Relaxed structures from a DFT study of a Ge dangling bond (backed by two Si and one Ge) near the interface of SiO2 on relaxed Si0.75Ge0.25(001)

They can include metastable forms and reference structures, such as a clean host or a free molecule. Learned potentials proposed many of the starting structures, and made any amorphous part.

A periodic cell (Ge24H3O72Si112, charge -1), relaxed in r2SCAN:
211
Lattice="10.9898 0 0 0 10.9898 0 0.0872 0.6446 30.3031" pbc="T T T"
H 2.72 8.338 0.018
O 10.62 5.249 0.113
O 10.91 0.376 0.286
O 5.276 9.123 0.42
O 3.498 10.954 0.366
Ge 6.596 1.206 0.534
Ge 1.716 7.314 0.532
Si 4.684 4.705 0.695
Si 6.561 6.266 0.711
Si 0.948 1.54 0.822
Si 9.86 10.197 0.769
Si 9.495 4.365 0.884
Si 5.761 8.231 1.718
Si 2.729 0.403 1.788
Si 5.585 2.908 1.93
Si 2.867 5.698 1.88
Si 0.102 8.499 1.912
Si 8.198 0.206 2.038
Si 10.815 2.969 2.182
Si 8.197 5.664 2.249
Si 4.203 7.102 3.227
Si 1.531 9.827 3.225
Si 4.14 1.608 3.258
Si 1.438 4.336 3.261
Si 9.68 7.149 3.312
Si 6.935 9.667 3.265
Si 9.519 1.55 3.476
Si 6.921 4.158 3.462
Ge 5.497 0.116 4.598
Si 2.851 8.458 4.634
Ge 0.06 0.14 4.662
Si 2.793 2.966 4.653
Ge 5.496 5.648 4.678
Ge 0.046 5.698 4.664
Si 8.33 8.451 4.717
Si 8.267 2.907 4.879
Ge 6.864 1.487 6.131
Ge 1.433 1.581 6.067
Si 4.122 4.295 6.095
Si 9.676 4.317 6.12
Ge 6.94 7.044 6.075
Ge 1.454 7.097 6.06
Si 4.154 9.786 6.072
Si 9.675 9.786 6.11
Si 2.807 0.169 7.448
Si 5.531 8.438 7.435
Si 0.047 2.944 7.465
Si 5.492 2.922 7.467
Si 2.787 5.676 7.458
Si 8.304 5.666 7.48
Si 0.047 8.432 7.474
Si 8.308 11.139 7.481
Si 4.136 1.561 8.826
Si 9.66 1.564 8.812
Si 1.429 4.293 8.813
Si 6.925 4.267 8.806
Si 4.157 7.067 8.79
Si 9.647 7.063 8.824
Si 1.445 9.785 8.819
Si 6.921 9.773 8.806
Si 8.311 2.926 10.181
Si 2.801 2.95 10.183
Ge 11.005 5.64 10.191
Ge 5.515 5.655 10.166
Si 2.817 8.423 10.187
Si 8.277 8.436 10.174
Ge 0.048 11.162 10.202
Ge 5.539 11.162 10.192
Ge 1.456 1.595 11.62
Ge 6.95 1.582 11.619
Si 4.146 4.289 11.582
Si 9.64 4.26 11.603
Ge 1.438 7.023 11.588
Ge 6.91 7.059 11.583
Si 4.171 9.776 11.582
Si 9.625 9.774 11.555
Si 8.278 5.645 12.938
Si 10.978 8.399 12.891
Si 0.043 2.96 13.011
Si 5.537 2.991 12.964
Si 2.788 5.606 12.993
Si 5.505 8.412 12.977
Si 8.331 11.145 12.974
Si 2.86 11.17 12.951
Si 1.389 9.776 14.147
Si 4.262 1.561 14.312
Si 9.662 1.583 14.338
Si 9.663 6.971 14.277
Si 4.06 7.069 14.316
Si 6.96 9.743 14.289
Si 1.453 4.248 14.439
Si 6.869 4.397 14.355
Si 8.271 3.002 15.631
Si 8.341 8.366 15.632
Si 2.705 8.505 15.588
Ge 0.11 11.149 15.642
Ge 5.596 11.081 15.682
Si 2.816 2.767 15.754
Ge 0.077 5.72 15.81
Ge 5.45 5.813 15.778
Si 10.128 9.336 16.819
Si 2.104 0.69 16.862
Si 0.913 7.716 16.932
Si 7.071 1.529 16.957
Si 4.187 4.217 17.05
Si 6.894 7.234 17.128
Ge 3.859 9.984 17.073
Ge 9.744 4.128 17.168
H 10.748 3.067 17.631
O 8.328 0.949 17.891
O 7.517 6.088 18.1
Si 5.473 2.632 18.241
O 3.252 5.03 18.183
O 6.352 8.374 18.194
O 9.725 9.755 18.377
O 1.818 0.687 18.529
O 1.115 7.616 18.598
O 4.323 1.577 18.75
Si 8.737 5.42 18.919
Si 8.832 10.929 19.038
O 0.843 5.132 19.306
Si 2.863 1.526 19.433
O 2.155 2.96 19.447
Si 2.326 4.529 19.411
O 9.743 6.614 19.408
O 6.168 3.167 19.612
Si 0.354 6.639 19.631
Si 6.462 9.066 19.649
O 7.486 10.306 19.691
O 9.719 0.703 20.184
O 5.013 9.596 20.179
O 8.094 4.781 20.28
Si 6.635 4.226 20.712
O 2.943 4.935 20.845
O 5.524 5.397 20.814
O 6.991 7.997 20.772
O 3.791 7.387 20.868
O 3.111 1.075 20.96
O 0.732 6.949 21.173
Si 4.103 5.891 21.383
Si 4.19 8.867 21.371
Si 10.243 11.288 21.662
O 2.864 9.648 21.842
O 9.908 9.717 21.829
O 0.833 11.441 21.974
O 6.746 3.452 22.123
Si 2.422 11.188 22.112
Si 6.723 8.032 22.369
O 5.25 8.685 22.615
Si 0.427 6.651 22.722
O 9.43 1.129 22.785
O 6.839 6.53 22.935
O 4.047 5.845 22.998
O 10.919 5.155 23.107
O 10.114 7.496 23.135
Si 9.426 8.931 23.143
O 7.818 8.905 23.166
O 2.97 0.584 23.587
Si 6.335 3.09 23.634
O 1.747 6.982 23.613
O 4.978 2.233 23.73
Si 9.048 1.835 24.184
Si 3.097 6.319 24.219
O 7.48 2.152 24.252
O 9.898 3.178 24.333
Si 10.03 4.767 24.41
Si 7.031 5.864 24.394
O 6.197 4.476 24.47
O 8.59 5.492 24.54
O 9.917 9.595 24.498
Si 3.925 1.386 24.613
O 2.776 5.026 25.121
O 3.883 7.394 25.141
O 3.012 2.436 25.429
O 9.356 0.928 25.479
O 6.483 6.93 25.499
O 4.659 11.428 25.721
O 10.826 5.159 25.758
Si 10.067 10.513 25.775
O 0.665 10.703 26.003
Si 3.149 3.861 26.16
Si 5.117 7.511 26.189
O 5.219 9.053 26.677
O 4.6 4.053 26.845
Si 4.491 10.464 27.026
O 9.409 9.817 27.085
Si 10.567 5.118 27.343
O 2.907 10.251 27.278
O 2.155 3.896 27.409
Si 1.435 10.866 27.412
O 4.85 6.594 27.498
O 9.072 5.641 27.694
O 1.384 1.427 27.802
O 10.711 3.6 27.942
Si 5.13 5.069 27.982
O 0.657 6.141 28.009
O 6.7 4.707 28.107
Si 1.182 2.95 28.256
O 5.062 11.087 28.429
Si 10.051 9.528 28.539
O 0.62 10.007 28.515
Si 7.943 5.43 28.829
O 10.081 7.98 28.951
O 4.427 4.904 29.432
Si 0.305 6.968 29.364
O 7.374 6.813 29.499
H 7.394 2.382 29.603
O 9.235 10.33 29.676
O 1.546 3.037 29.82
O 8.555 4.478 30.006
Si 5.06 11.222 30.071

A periodic cell (Ge24H3O72Si112, net moment 1 μB), relaxed in r2SCAN:
211
Lattice="10.9898 0 0 0 10.9898 0 0.0872 0.6446 30.3031" pbc="T T T"
H 2.726 8.342 0.032
O 10.638 5.239 0.129
O 10.909 0.364 0.301
O 5.283 9.125 0.426
O 3.505 10.954 0.378
Ge 6.603 1.205 0.538
Ge 1.722 7.316 0.541
Si 4.686 4.706 0.699
Si 6.563 6.267 0.718
Si 0.949 1.532 0.818
Si 9.859 10.188 0.788
Si 9.5 4.364 0.887
Si 5.765 8.232 1.722
Si 2.732 0.403 1.794
Si 5.59 2.907 1.931
Si 2.872 5.698 1.886
Si 0.108 8.495 1.924
Si 8.199 0.207 2.05
Si 10.821 2.964 2.182
Si 8.203 5.664 2.254
Si 4.208 7.101 3.233
Si 1.538 9.825 3.233
Si 4.145 1.609 3.262
Si 1.442 4.332 3.263
Si 9.686 7.146 3.319
Si 6.938 9.665 3.272
Si 9.526 1.549 3.481
Si 6.926 4.156 3.464
Ge 5.501 0.115 4.602
Si 2.858 8.456 4.639
Ge 0.066 0.138 4.666
Si 2.799 2.966 4.656
Ge 5.503 5.646 4.68
Ge 0.052 5.694 4.668
Si 8.336 8.45 4.721
Si 8.274 2.906 4.881
Ge 6.87 1.485 6.132
Ge 1.44 1.579 6.068
Si 4.129 4.293 6.098
Si 9.683 4.315 6.122
Ge 6.947 7.041 6.077
Ge 1.46 7.093 6.062
Si 4.162 9.784 6.076
Si 9.681 9.784 6.114
Si 2.814 0.168 7.449
Si 5.542 8.435 7.439
Si 0.055 2.942 7.466
Si 5.5 2.921 7.467
Si 2.794 5.674 7.46
Si 8.312 5.665 7.48
Si 0.054 8.429 7.476
Si 8.314 11.138 7.483
Si 4.145 1.558 8.826
Si 9.667 1.564 8.811
Si 1.437 4.29 8.814
Si 6.933 4.266 8.804
Si 4.165 7.066 8.792
Si 9.655 7.06 8.825
Si 1.452 9.785 8.819
Si 6.932 9.771 8.81
Si 2.81 2.946 10.183
Si 8.32 2.928 10.179
Ge 11.013 5.637 10.19
Ge 5.526 5.656 10.165
Si 2.825 8.424 10.187
Si 8.29 8.434 10.178
Ge 0.057 11.162 10.198
Ge 5.546 11.158 10.191
Ge 1.463 1.594 11.618
Ge 6.959 1.579 11.612
Si 4.155 4.288 11.576
Si 9.649 4.26 11.6
Ge 1.446 7.023 11.583
Ge 6.919 7.059 11.583
Si 4.177 9.775 11.583
Si 9.646 9.774 11.557
Si 8.289 5.647 12.934
Si 10.991 8.391 12.898
Si 0.053 2.96 13.008
Si 5.556 2.998 12.955
Si 2.792 5.602 12.984
Si 5.511 8.414 12.978
Si 8.346 11.15 12.966
Si 2.866 11.168 12.953
Si 1.4 9.777 14.165
Si 4.254 1.586 14.301
Si 9.671 1.584 14.335
Si 6.885 4.395 14.348
Si 4.091 7.036 14.312
Si 9.668 6.972 14.278
Si 6.989 9.729 14.277
Si 1.449 4.262 14.434
Si 8.299 3.019 15.623
Si 2.668 8.402 15.59
Si 8.352 8.363 15.639
Ge 5.714 11.176 15.639
Ge 0.086 11.133 15.651
Si 2.827 2.812 15.753
Ge 0.072 5.72 15.812
Ge 5.476 5.791 15.781
Ge 3.793 10.145 16.698
Si 2.032 0.797 16.852
Si 10.118 9.332 16.856
Si 7.122 1.585 16.997
Si 0.885 7.696 16.977
Si 4.201 4.228 17.076
Si 6.888 7.241 17.117
Ge 9.745 4.143 17.18
H 10.745 3.077 17.643
O 8.362 0.963 17.906
O 7.521 6.136 18.124
O 6.284 8.4 18.127
O 3.269 5.067 18.186
Si 5.472 2.621 18.264
O 9.707 9.749 18.406
O 1.864 0.642 18.519
O 1.114 7.591 18.627
O 4.354 1.492 18.692
Si 8.724 5.425 18.931
Si 8.811 10.925 19.068
O 0.857 5.102 19.311
Si 2.909 1.5 19.418
O 2.228 2.945 19.358
Si 2.35 4.521 19.407
O 9.751 6.586 19.442
Si 6.407 9.062 19.601
O 6.098 3.142 19.666
Si 0.362 6.603 19.666
O 7.431 10.308 19.652
O 4.935 9.57 20.092
O 9.681 0.697 20.217
O 8.066 4.749 20.258
Si 6.613 4.215 20.738
O 6.937 7.985 20.709
O 5.515 5.398 20.834
O 3.148 1.085 20.949
O 2.953 4.892 20.851
O 3.752 7.367 20.854
O 0.75 6.918 21.195
Si 4.149 8.859 21.331
Si 4.087 5.883 21.397
Si 10.254 11.309 21.69
O 2.834 9.659 21.801
O 0.85 0.519 21.938
O 9.976 9.73 21.863
O 6.761 3.45 22.142
Si 2.43 11.207 22.102
Si 6.704 8.037 22.319
O 5.233 8.703 22.553
Si 0.417 6.645 22.748
O 9.44 1.135 22.819
O 6.83 6.551 22.921
O 4.021 5.859 23.006
O 10.913 5.148 23.122
O 10.091 7.488 23.118
O 7.808 8.933 23.066
Si 9.415 8.93 23.138
O 2.983 0.581 23.574
O 1.727 6.996 23.641
O 4.991 2.226 23.733
Si 6.34 3.095 23.656
Si 9.055 1.838 24.222
Si 3.083 6.332 24.24
O 7.49 2.172 24.284
O 9.911 3.176 24.374
Si 10.022 4.768 24.427
Si 7.022 5.88 24.383
O 6.178 4.496 24.463
O 8.576 5.487 24.522
O 9.829 9.557 24.533
Si 3.929 1.387 24.614
O 2.77 5.038 25.137
O 3.881 7.41 25.143
O 3.01 2.446 25.409
O 9.359 0.915 25.505
O 6.481 6.951 25.484
O 4.65 11.431 25.726
O 10.813 5.189 25.766
Si 10.037 10.483 25.798
O 0.644 10.637 25.999
Si 3.143 3.861 26.163
Si 5.117 7.521 26.191
O 5.213 9.06 26.685
O 4.594 4.048 26.851
Si 4.481 10.469 27.034
O 9.383 9.805 27.117
O 2.896 10.259 27.284
O 2.143 3.88 27.405
Si 10.561 5.132 27.352
Si 1.413 10.849 27.405
O 4.856 6.592 27.491
O 9.067 5.658 27.702
O 1.329 1.418 27.761
O 10.697 3.61 27.941
Si 5.13 5.068 27.983
O 0.659 6.145 28.02
O 6.699 4.706 28.111
Si 1.159 2.937 28.242
O 5.055 11.091 28.436
O 0.609 10.001 28.526
Si 10.04 9.518 28.564
Si 7.94 5.435 28.833
O 10.078 7.972 28.983
O 4.428 4.912 29.436
Si 0.31 6.965 29.379
O 7.367 6.815 29.506
H 7.41 2.382 29.613
O 9.226 10.318 29.703
O 1.539 3.008 29.804
O 8.558 4.485 30.01
Si 5.064 11.223 30.076

A periodic cell (Ge24H3O72Si112, charge +1), relaxed in r2SCAN:
211
Lattice="10.9898 0 0 0 10.9898 0 0.0872 0.6446 30.3031" pbc="T T T"
H 2.733 8.351 0.045
O 10.656 5.232 0.145
O 10.91 0.356 0.314
O 5.289 9.128 0.431
O 3.51 10.954 0.387
Ge 6.607 1.206 0.538
Ge 1.73 7.321 0.548
Si 4.689 4.706 0.701
Si 6.564 6.267 0.721
Si 0.949 1.528 0.816
Si 9.858 10.184 0.801
Si 9.505 4.364 0.89
Si 5.77 8.234 1.724
Si 2.735 0.406 1.797
Si 5.596 2.907 1.933
Si 2.876 5.7 1.889
Si 0.115 8.494 1.933
Si 8.199 0.21 2.056
Si 10.825 2.963 2.183
Si 8.207 5.667 2.256
Si 4.213 7.103 3.236
Si 1.543 9.828 3.239
Si 4.15 1.612 3.264
Si 1.446 4.333 3.262
Si 9.69 7.147 3.324
Si 6.941 9.667 3.276
Si 9.53 1.551 3.483
Si 6.932 4.158 3.464
Ge 5.505 0.116 4.603
Si 2.866 8.459 4.643
Ge 0.07 0.141 4.668
Si 2.804 2.97 4.656
Ge 5.509 5.649 4.68
Ge 0.057 5.694 4.668
Si 8.341 8.453 4.723
Si 8.28 2.91 4.883
Ge 6.875 1.488 6.131
Ge 1.445 1.583 6.067
Si 4.135 4.298 6.097
Si 9.689 4.318 6.124
Ge 6.952 7.043 6.077
Ge 1.466 7.095 6.062
Si 4.17 9.784 6.08
Si 9.686 9.788 6.114
Si 2.82 0.172 7.445
Si 5.552 8.436 7.443
Si 0.062 2.945 7.467
Si 5.506 2.925 7.465
Si 2.801 5.679 7.46
Si 8.318 5.669 7.479
Si 0.059 8.433 7.474
Si 8.319 11.142 7.482
Si 4.15 1.562 8.821
Si 9.672 1.568 8.809
Si 1.444 4.295 8.813
Si 6.939 4.27 8.801
Si 4.172 7.067 8.795
Si 9.661 7.064 8.824
Si 1.459 9.789 8.814
Si 6.944 9.773 8.815
Si 2.818 2.949 10.179
Si 8.327 2.935 10.174
Ge 11.018 5.642 10.186
Ge 5.535 5.656 10.166
Si 2.831 8.431 10.184
Si 8.305 8.437 10.186
Ge 0.064 11.165 10.193
Ge 5.549 11.161 10.185
Ge 1.459 1.606 11.611
Ge 6.967 1.577 11.599
Si 4.163 4.285 11.578
Si 9.653 4.268 11.597
Ge 1.457 7.026 11.577
Ge 6.924 7.064 11.582
Si 4.183 9.78 11.581
Si 9.668 9.777 11.566
Si 5.581 2.999 12.95
Si 8.294 5.654 12.931
Si 11.008 8.379 12.91
Si 2.863 11.177 12.941
Si 0.056 2.97 13.004
Si 2.797 5.606 12.977
Si 5.514 8.42 12.977
Si 8.353 11.156 12.956
Si 1.407 9.797 14.185
Si 4.238 1.607 14.295
Si 9.666 1.596 14.322
Si 6.894 4.4 14.35
Si 4.112 7.024 14.309
Si 9.669 6.977 14.286
Si 7.005 9.726 14.269
Si 1.444 4.285 14.425
Si 8.32 3.038 15.618
Si 2.654 8.338 15.611
Si 8.353 8.366 15.644
Ge 5.786 11.225 15.632
Si 2.827 2.86 15.744
Ge 0.046 11.136 15.653
Ge 0.07 5.726 15.816
Ge 5.489 5.786 15.787
Ge 3.702 10.287 16.355
Si 1.952 0.893 16.832
Si 10.1 9.339 16.882
Si 7.161 1.638 17.033
Si 0.851 7.696 17.013
Si 4.211 4.236 17.09
Si 6.884 7.249 17.115
Ge 9.753 4.152 17.192
H 10.753 3.077 17.641
O 8.38 0.971 17.92
O 7.534 6.162 18.127
O 6.249 8.414 18.095
O 3.277 5.073 18.192
Si 5.467 2.612 18.281
O 9.691 9.75 18.428
O 1.912 0.593 18.479
O 4.371 1.433 18.63
O 1.103 7.572 18.647
Si 8.713 5.422 18.941
Si 8.794 10.925 19.097
O 2.265 2.916 19.299
O 0.867 5.074 19.309
Si 2.94 1.467 19.395
Si 2.362 4.497 19.408
O 9.756 6.557 19.468
Si 6.376 9.057 19.585
O 7.393 10.312 19.632
O 6.03 3.119 19.707
Si 0.367 6.568 19.692
O 4.892 9.546 20.054
O 9.657 0.693 20.244
O 8.036 4.712 20.232
O 6.915 7.973 20.676
Si 6.588 4.202 20.757
O 5.507 5.399 20.842
O 3.723 7.346 20.844
O 3.176 1.062 20.921
O 2.963 4.848 20.852
O 0.765 6.88 21.212
Si 4.123 8.84 21.316
Si 4.072 5.869 21.406
Si 10.265 11.323 21.714
O 2.816 9.653 21.785
O 0.867 0.554 21.904
O 10.017 9.742 21.896
Si 2.438 11.208 22.09
O 6.768 3.447 22.156
Si 6.697 8.03 22.294
O 5.223 8.694 22.52
O 9.462 1.151 22.843
Si 0.409 6.632 22.768
O 6.835 6.553 22.912
O 4.001 5.859 23.009
O 7.805 8.946 23.006
O 10.905 5.135 23.135
O 10.077 7.48 23.098
Si 9.409 8.925 23.14
O 2.995 0.584 23.556
O 5 2.221 23.736
Si 6.343 3.096 23.674
O 1.713 6.995 23.66
Si 9.063 1.838 24.255
O 7.5 2.183 24.301
Si 3.074 6.333 24.255
O 9.922 3.171 24.429
Si 10.019 4.765 24.449
Si 7.019 5.885 24.382
O 6.168 4.505 24.462
O 8.57 5.479 24.522
Si 3.932 1.385 24.614
O 9.773 9.518 24.56
O 2.77 5.037 25.149
O 3.879 7.415 25.141
O 3.009 2.444 25.4
O 9.348 0.892 25.521
O 6.48 6.963 25.474
O 4.644 11.424 25.724
O 10.813 5.217 25.774
Si 10.014 10.454 25.815
O 0.625 10.596 25.999
Si 3.143 3.853 26.168
Si 5.115 7.523 26.192
O 5.205 9.059 26.693
O 4.593 4.037 26.858
Si 4.472 10.468 27.038
O 9.365 9.787 27.14
O 2.885 10.266 27.285
O 2.138 3.866 27.404
Si 10.563 5.145 27.361
Si 1.395 10.837 27.402
O 4.858 6.583 27.484
O 1.289 1.411 27.738
O 9.069 5.672 27.708
O 10.689 3.62 27.942
Si 5.133 5.063 27.983
O 0.665 6.149 28.032
O 6.703 4.705 28.113
Si 1.144 2.928 28.233
O 5.048 11.092 28.438
O 0.6 9.995 28.535
Si 10.033 9.508 28.583
Si 7.94 5.439 28.835
O 10.077 7.965 29.013
O 4.433 4.914 29.439
Si 0.316 6.963 29.393
O 7.362 6.817 29.51
H 7.422 2.387 29.62
O 9.221 10.311 29.723
O 1.534 2.99 29.795
O 8.561 4.492 30.013
Si 5.066 11.224 30.076

A periodic cell (Ge24H3O72Si112, charge +1), relaxed in HSE06:
211
Lattice="10.9898 0 0 0 10.9898 0 0.0872 0.6446 30.3031" pbc="T T T"
H 2.728 8.348 0.065
O 10.629 5.264 0.175
O 10.91 0.342 0.353
O 5.298 9.119 0.442
O 3.522 10.94 0.418
Ge 6.61 1.2 0.55
Ge 1.723 7.319 0.568
Si 4.69 4.715 0.729
Si 0.954 1.517 0.821
Si 6.568 6.264 0.759
Si 9.861 10.174 0.836
Si 9.5 4.37 0.917
Si 5.771 8.235 1.741
Si 2.738 0.405 1.813
Si 5.597 2.904 1.944
Si 2.875 5.703 1.911
Si 0.116 8.489 1.961
Si 8.199 0.211 2.075
Si 10.837 2.965 2.184
Si 8.208 5.663 2.289
Si 4.211 7.11 3.248
Si 4.149 1.616 3.277
Si 1.45 4.331 3.276
Si 9.69 7.147 3.347
Si 6.943 9.667 3.291
Si 1.546 9.83 3.254
Si 9.535 1.558 3.488
Si 6.928 4.151 3.48
Ge 5.506 0.117 4.61
Ge 0.071 0.144 4.674
Si 2.808 2.974 4.668
Ge 0.059 5.692 4.681
Ge 5.507 5.65 4.686
Si 2.869 8.464 4.655
Si 8.342 8.456 4.739
Si 8.285 2.911 4.893
Ge 6.878 1.487 6.138
Ge 1.447 1.585 6.074
Si 4.136 4.301 6.106
Si 9.691 4.318 6.134
Ge 6.953 7.043 6.084
Ge 1.469 7.097 6.071
Si 4.173 9.789 6.09
Si 9.689 9.792 6.123
Si 5.554 8.439 7.447
Si 2.823 0.175 7.451
Si 0.065 2.948 7.473
Si 5.51 2.929 7.468
Si 2.805 5.682 7.468
Si 8.321 5.671 7.485
Si 0.062 8.437 7.48
Si 8.323 11.143 7.49
Si 4.153 1.567 8.822
Si 9.676 1.572 8.812
Si 1.448 4.296 8.816
Si 6.943 4.273 8.802
Si 4.175 7.073 8.797
Si 9.663 7.069 8.825
Si 1.464 9.792 8.816
Si 6.947 9.773 8.816
Si 8.332 2.939 10.172
Si 2.823 2.953 10.18
Ge 0.032 5.646 10.184
Ge 5.539 5.661 10.163
Si 2.836 8.436 10.183
Si 8.307 8.439 10.185
Ge 0.07 11.17 10.193
Ge 5.553 11.164 10.183
Ge 1.466 1.609 11.614
Ge 6.972 1.581 11.593
Si 4.168 4.291 11.573
Si 9.656 4.272 11.592
Ge 1.462 7.031 11.573
Ge 6.927 7.068 11.583
Si 4.187 9.784 11.58
Si 9.671 9.779 11.558
Si 5.585 3.005 12.939
Si 8.3 5.655 12.927
Si 11.011 8.386 12.9
Si 2.871 11.178 12.944
Si 8.36 11.158 12.944
Si 0.058 2.979 12.998
Si 2.805 5.611 12.97
Si 5.516 8.427 12.975
Si 1.409 9.794 14.176
Si 4.249 1.617 14.287
Si 9.669 1.6 14.307
Si 6.9 4.4 14.341
Si 4.113 7.03 14.304
Si 9.672 6.986 14.274
Si 7.013 9.733 14.256
Si 1.448 4.295 14.412
Si 8.328 3.037 15.608
Si 2.647 8.338 15.604
Si 8.358 8.374 15.629
Ge 0.053 11.142 15.632
Ge 5.804 11.241 15.618
Si 2.834 2.871 15.724
Ge 0.073 5.736 15.8
Ge 5.497 5.788 15.773
Ge 3.7 10.306 16.305
Si 1.958 0.911 16.809
Si 10.105 9.35 16.864
Si 7.171 1.647 17.035
Si 0.846 7.7 17.009
Si 4.214 4.24 17.073
Si 6.898 7.249 17.099
Ge 9.77 4.148 17.173
H 10.773 3.073 17.616
O 8.375 0.988 17.941
O 7.564 6.16 18.092
O 6.259 8.403 18.085
O 3.291 5.079 18.177
Si 5.463 2.618 18.262
O 9.696 9.767 18.405
O 1.922 0.611 18.451
O 4.376 1.426 18.587
O 1.084 7.566 18.642
Si 8.719 5.405 18.923
Si 8.8 10.924 19.096
O 2.298 2.925 19.285
O 0.885 5.07 19.298
Si 2.956 1.471 19.369
Si 2.384 4.505 19.397
O 9.759 6.524 19.477
Si 6.386 9.045 19.573
O 7.406 10.294 19.62
O 5.986 3.127 19.698
Si 0.368 6.554 19.691
O 4.904 9.537 20.038
O 8.02 4.685 20.192
O 9.663 0.672 20.254
Si 6.58 4.19 20.745
O 6.915 7.964 20.666
O 2.979 4.862 20.838
O 3.204 1.065 20.891
O 5.518 5.396 20.868
O 3.742 7.354 20.864
O 0.76 6.865 21.211
Si 4.145 8.851 21.312
Si 4.081 5.874 21.416
Si 10.3 11.344 21.72
O 2.845 9.674 21.781
O 0.902 0.588 21.873
O 10.08 9.772 21.958
O 6.779 3.425 22.134
Si 2.467 11.23 22.073
Si 6.712 8.044 22.282
O 5.248 8.72 22.51
O 9.515 1.196 22.839
Si 0.415 6.639 22.772
O 6.842 6.58 22.923
O 3.993 5.854 23.017
O 7.828 8.967 22.959
O 10.097 7.499 23.106
O 10.906 5.151 23.158
Si 9.422 8.937 23.158
O 3.013 0.612 23.539
O 5.035 2.207 23.737
Si 6.37 3.089 23.658
O 1.721 7.001 23.658
Si 9.094 1.857 24.254
O 7.529 2.183 24.283
Si 3.072 6.335 24.262
O 6.194 4.501 24.436
Si 7.023 5.894 24.381
O 9.93 3.197 24.455
Si 10.02 4.789 24.47
O 8.574 5.503 24.528
Si 3.952 1.392 24.61
O 9.708 9.491 24.611
O 3.88 7.411 25.15
O 2.764 5.047 25.162
O 3.046 2.466 25.391
O 9.378 0.902 25.511
O 6.47 6.955 25.479
O 4.638 11.425 25.731
O 10.798 5.241 25.801
Si 9.999 10.452 25.832
O 0.614 10.553 25.999
Si 3.149 3.864 26.175
Si 5.115 7.526 26.199
O 5.202 9.065 26.688
O 4.586 4.07 26.881
Si 4.467 10.468 27.042
O 9.347 9.835 27.175
O 2.881 10.264 27.281
O 2.134 3.848 27.4
Si 10.555 5.14 27.385
Si 1.388 10.824 27.393
O 4.868 6.604 27.502
O 1.271 1.401 27.701
O 9.064 5.66 27.745
O 10.686 3.609 27.94
Si 5.13 5.087 28.01
O 6.694 4.713 28.15
O 0.661 6.13 28.067
Si 1.136 2.909 28.221
O 0.6 10.004 28.543
O 5.034 11.081 28.45
Si 10.034 9.523 28.6
Si 7.936 5.436 28.871
O 10.084 7.974 28.995
Si 0.305 6.968 29.408
O 4.429 4.948 29.464
H 7.424 2.385 29.631
O 7.366 6.811 29.55
O 1.526 2.949 29.78
O 9.23 10.299 29.759
O 8.557 4.488 30.047
Si 5.067 11.212 30.089
